Relaxed surfaces of Sb2I12Sn3Mg3 (P3m1)

Miller indices refer to the conventional cell with roughly a = 4.2 Å, c = 47.0 Å. A slab's termination, or an adsorbate's site, needn't be the most stable one. Unless it was free, the lattice is the bulk crystal's, which may come from another functional.

A (0001) slab (12 I, 3 Mg, 2 Sb and 3 Sn atoms), relaxed in r2SCAN+rVV10 with the first 15 atoms held:
20
Lattice="4.255 0 0 -2.1275 3.6849 0 0 0 58.1669" pbc="T T F"
I 2.127 1.228 12.021
Sn 0 0 14.003
I 0 2.457 15.981
I 2.127 1.228 19.356
Sn 0 0 21.335
I 0 2.457 23.313
I 2.127 1.228 26.765
Mg 0 0 28.4
I 0 2.457 30.034
I 2.127 1.228 33.546
Mg 0 0 35.18
I 0 2.457 36.814
I 2.127 1.228 40.325
Mg 0 0 41.959
I 0 2.457 43.594
Sb 2.127 1.228 7.15
Sb 0 2.457 8.709
I 2.127 1.228 47.055
Sn 0 0 49.036
I 0 2.457 51.015

A (1 0 -1 13) slab (60 I, 15 Mg, 10 Sb and 15 Sn atoms), relaxed in r2SCAN+rVV10 with the first 55 atoms held:
100
Lattice="4.255 0 0 2.1275 67.2149 0 0 0 30.1466" pbc="T T F"
I 4.255 6.277 11.93
Sn 4.255 23.597 12.016
Mg 4.255 13.388 12.151
I 4.255 20.459 12.33
Sb 4.255 30.806 12.336
I 2.127 63.484 12.268
Mg 4.255 3.38 12.489
Sb 2.127 32.775 12.586
I 2.127 43.122 12.592
I 2.127 53.517 12.647
I 4.255 10.492 12.709
Mg 2.127 60.587 12.827
Sn 2.127 39.983 12.905
I 4.255 0.483 13.047
Sn 2.127 50.379 12.961
I 2.127 36.841 13.215
I 2.127 47.239 13.274
I 2.127 57.689 13.385
I 2.127 13.66 14.177
I 2.127 24.112 14.291
I 2.127 3.651 14.515
Sn 2.127 20.971 14.601
Mg 2.127 10.762 14.735
I 2.127 17.832 14.915
Sb 2.127 28.179 14.921
I 4.255 60.858 14.853
Mg 2.127 0.754 15.073
Sb 4.255 30.149 15.171
I 4.255 40.495 15.177
I 4.255 50.891 15.232
I 2.127 7.865 15.294
Mg 4.255 57.961 15.411
Sn 4.255 37.356 15.49
Sn 4.255 47.752 15.546
I 4.255 65.072 15.632
I 4.255 34.215 15.8
I 4.255 44.613 15.858
I 4.255 55.063 15.969
I 4.255 11.034 16.762
I 4.255 21.486 16.876
I 4.255 1.025 17.1
Sn 4.255 18.345 17.186
Mg 4.255 8.136 17.32
I 2.127 58.232 17.438
I 4.255 15.206 17.499
Sb 4.255 25.553 17.506
Mg 2.127 65.343 17.658
Sb 2.127 27.522 17.756
I 2.127 37.869 17.762
I 2.127 48.264 17.817
I 4.255 5.239 17.879
Mg 2.127 55.335 17.996
Sn 2.127 34.73 18.074
Sn 2.127 45.126 18.131
I 2.127 62.446 18.217
I 4.255 25.839 6.982
I 4.255 16.176 7.799
I 2.127 42.404 7.97
I 2.127 52.846 8.033
I 4.255 6.075 8.058
I 2.127 63.287 8.395
Sn 2.127 26.349 9.081
Mg 2.127 15.761 9.591
I 2.127 23.397 9.621
Sb 2.127 33.15 9.727
Mg 2.127 5.736 9.868
I 2.127 12.986 10.125
Sn 4.255 42.82 10.096
Sn 4.255 53.273 10.159
Mg 4.255 62.945 10.205
I 2.127 2.969 10.474
Sb 4.255 34.861 10.541
I 4.255 39.837 10.507
I 4.255 50.288 10.563
I 4.255 60.179 10.809
I 4.255 26.645 11.578
I 4.255 16.241 11.678
I 2.127 31.678 18.513
I 2.127 52.483 18.47
I 2.127 42.085 18.625
I 2.127 8.545 19.338
I 2.127 18.488 19.579
Sb 2.127 23.467 19.551
I 4.255 65.754 19.672
Mg 2.127 5.778 19.942
Sn 2.127 15.501 19.99
I 4.255 55.739 20.022
Mg 4.255 62.987 20.279
Sb 4.255 25.179 20.365
I 4.255 34.923 20.473
I 4.255 45.382 20.532
Mg 4.255 52.964 20.558
Sn 4.255 31.968 21.005
Sn 4.255 42.449 21.12
I 4.255 5.437 21.752
I 4.255 15.927 22.116
I 2.127 62.649 22.089
I 2.127 52.551 22.349
I 2.127 32.476 23.108
I 2.127 42.978 23.214

A (01-17) slab (48 I, 12 Mg, 8 Sb and 12 Sn atoms), relaxed in r2SCAN+rVV10 with the first 20 atoms held:
80
Lattice="4.255 0 0 -2.1275 53.7438 0 0 0 27.5139" pbc="T T F"
Sb 0 0.532 13.013
I 2.127 23.038 13.302
I 0 30.755 13.281
I 2.127 38.471 13.259
I 0 46.136 13.266
Sn 2.127 48.461 13.395
I 0 50.79 13.521
I 0 14.769 13.626
Mg 0 25.062 13.595
Mg 2.127 32.778 13.574
Mg 0 40.494 13.553
Sn 2.127 17.095 13.753
I 2.127 42.518 13.846
I 2.127 6.565 13.913
I 0 19.419 13.882
I 2.127 27.085 13.888
I 0 34.801 13.867
Sn 0 8.893 14.04
I 2.127 11.219 14.168
Sb 0 3.08 14.42
I 2.127 2.932 6.886
I 0 11.034 6.919
Sn 2.127 13.184 7.024
Sn 0 5.074 7.184
I 0 15.713 7.324
I 2.127 7.544 7.613
Sb 0 0.198 8.661
I 0 21.688 9.698
I 2.127 29.422 9.654
I 0 36.997 9.657
Sb 0 52.457 9.875
I 2.127 12.983 9.986
I 0 4.702 10.138
I 2.127 44.178 10.05
Sn 0 46.322 10.237
Sn 0 15.427 10.315
I 2.127 48.8 10.352
I 2.127 17.705 10.52
Mg 2.127 23.363 10.514
Mg 0 31.083 10.487
Mg 2.127 38.672 10.465
Sn 2.127 7.106 10.606
I 0 40.772 10.616
I 0 25.477 10.682
I 2.127 33.193 10.667
I 0 9.39 10.825
Sb 2.127 1.288 11.162
Sb 2.127 2.273 16.251
I 0 40.148 16.448
I 0 24.801 16.505
I 2.127 32.449 16.475
I 2.127 47.876 16.598
Mg 2.127 42.159 16.735
I 2.127 16.808 16.778
Mg 2.127 26.793 16.768
Mg 0 34.457 16.754
Sn 0 19.274 16.907
I 0 28.856 16.941
I 2.127 36.514 16.932
I 0 44.222 16.914
Sn 0 50.154 16.853
I 0 8.608 17.086
I 2.127 21.422 17.097
Sn 2.127 11.106 17.198
I 0 13.256 17.37
I 2.127 52.549 17.35
Sb 2.127 4.811 17.608
Sb 0 3.298 18.787
I 0 34.164 19.648
I 2.127 41.856 19.621
I 2.127 26.529 19.672
Mg 0 28.665 19.736
Mg 2.127 36.296 19.729
Mg 0 43.995 19.718
I 0 49.628 19.817
Sn 2.127 52.114 20.29
I 2.127 30.332 20.544
I 0 37.968 20.535
I 2.127 45.652 20.542
I 2.127 0.514 20.594
